Relaxed structures: I4/mmm Ba2SnO4(001) on F-43m NbFeSb(100)

2 cells of Ba2SnO4(001) on 2 of NbFeSb(100), with [110] along [001]; the film is strained by +0.9% and +0.9% in the plane and −0.4% along its normal. The learned potential PET-MAD placed the film on the substrate, for up to three pairs of terminations. DFT then relaxed up to 6 Å on each side of the interface, with the rest of the substrate held and the rest of the film rigid, and the same atoms of each slab alone.

The interface (12 Ba, 16 Fe, 16 Nb, 24 O, 16 Sb and 6 Sn atoms), relaxed in r2SCAN+rVV10:
90
Lattice="4.1792 4.1792 0 -4.1792 4.1792 0 0 0 56" pbc="T T F"
Fe 2.088 4.177 6.806
Sb -3.957 4.183 7.807
Sb -0.227 4.181 7.807
Nb 2.089 2.289 8.124
Nb 2.086 6.068 8.127
Fe -0.003 2.09 9.486
Fe 0 6.269 9.486
Nb -4.173 4.179 10.898
Nb -0.007 4.179 10.899
Sb 2.089 2.095 10.984
Sb 2.09 6.265 10.985
Fe -2.09 4.179 12.423
Fe 2.09 4.179 12.423
Sb 0 0 13.901
Nb -2.09 2.09 13.901
Nb 2.09 2.09 13.901
Sb 0 4.179 13.901
Fe 0 2.09 15.378
Fe 0 6.269 15.378
Nb 0 0 16.856
Sb -2.09 2.09 16.856
Sb 2.09 2.09 16.856
Nb 0 4.179 16.856
Fe -2.09 4.179 18.334
Fe 2.09 4.179 18.334
Sb 0 0 19.811
Nb -2.09 2.09 19.811
Nb 2.09 2.09 19.811
Sb 0 4.179 19.811
Fe 0 2.09 21.289
Fe 0 6.269 21.289
Nb 0 0 22.766
Sb -2.09 2.09 22.766
Sb 2.09 2.09 22.766
Nb 0 4.179 22.766
Fe -2.09 4.179 24.244
Fe 2.09 4.179 24.244
Sb 0.019 4.18 25.671
Sb 4.161 4.18 25.671
Nb -2.089 2.108 25.78
Nb -2.089 6.252 25.78
Fe 0.001 2.091 27.189
Fe 0.001 6.27 27.189
Nb -3.869 4.181 28.511
Nb -0.31 4.181 28.511
Sb 2.09 2.364 28.853
Sb 2.09 5.998 28.853
Fe -2.088 4.182 30.066
O -2.086 4.184 31.891
Ba 0.004 2.095 32.03
O 2.095 4.188 32.029
Ba 0.005 6.273 32.03
O -2.085 2.127 34.009
O -4.143 4.185 34.001
O -0.027 4.185 34
Sn 2.095 4.185 34.001
O -2.085 6.244 34.006
Sn -2.085 4.185 34.062
Ba 0.005 2.096 35.939
Ba 0.005 6.275 35.939
O 2.094 4.184 36.044
O -2.084 4.187 36.113
O 0.005 2.096 38.559
O 0.005 6.275 38.559
Ba -2.084 4.186 38.69
Ba 2.095 4.186 38.69
O 0.007 0.006 40.624
O -2.084 2.096 40.625
Sn 0.006 2.096 40.624
O 2.095 2.096 40.625
O 0.007 4.186 40.624
Sn 0.006 6.275 40.624
Ba -2.084 4.186 42.558
Ba 2.095 4.186 42.558
O 0.005 2.096 42.689
O 0.005 6.275 42.689
O -2.085 4.191 45.164
O 2.094 4.191 45.164
Ba 0.001 2.096 45.297
Ba 0.001 6.275 45.297
O 0.004 0.007 47.223
O -2.085 2.098 47.223
O 2.094 2.098 47.223
Sn -2.086 4.188 47.225
O 0.004 4.186 47.223
Sn 2.093 4.188 47.225
Ba 0.006 2.096 49.148
Ba 0.006 6.275 49.148
O -2.088 4.189 49.256
O 2.091 4.189 49.256

The strained slab of I4/mmm Ba2SnO4(001) alone (12 Ba, 24 O and 6 Sn atoms), relaxed in r2SCAN+rVV10:
42
Lattice="4.1792 4.1792 0 -4.1792 4.1792 0 0 0 30.72" pbc="T T F"
O -2.068 4.17 6.719
O 2.08 4.209 6.72
Ba 0.003 2.109 6.844
Ba 0.022 6.273 6.844
O 0.008 0.013 8.745
O 2.1 2.1 8.742
O -2.083 2.1 8.768
Sn -2.081 4.19 8.751
O 0.009 4.188 8.765
Sn 2.099 4.19 8.751
Ba 0.011 2.098 10.688
Ba 0.006 6.281 10.688
O -2.09 4.2 10.812
O 2.107 4.179 10.812
O 0.008 2.099 13.295
O 0.009 6.278 13.295
Ba -2.08 4.188 13.426
Ba 2.099 4.188 13.426
O -2.08 2.099 15.361
Sn 0.009 2.099 15.36
O 2.099 2.098 15.361
O -4.168 4.188 15.359
O 0.011 4.188 15.359
Sn 0.009 6.278 15.36
Ba -2.08 4.188 17.294
Ba 2.099 4.188 17.294
O 0.008 2.099 17.425
O 0.009 6.278 17.425
O -2.081 4.193 19.899
O 2.098 4.193 19.899
Ba 0.005 2.098 20.033
Ba 0.005 6.278 20.033
O 0.007 0.01 21.959
O -2.082 2.101 21.959
O 2.098 2.101 21.959
Sn -2.082 4.19 21.961
O 0.007 4.189 21.959
Sn 2.097 4.19 21.961
Ba 0.009 2.099 23.884
Ba 0.009 6.278 23.884
O -2.085 4.192 23.992
O 2.094 4.192 23.992
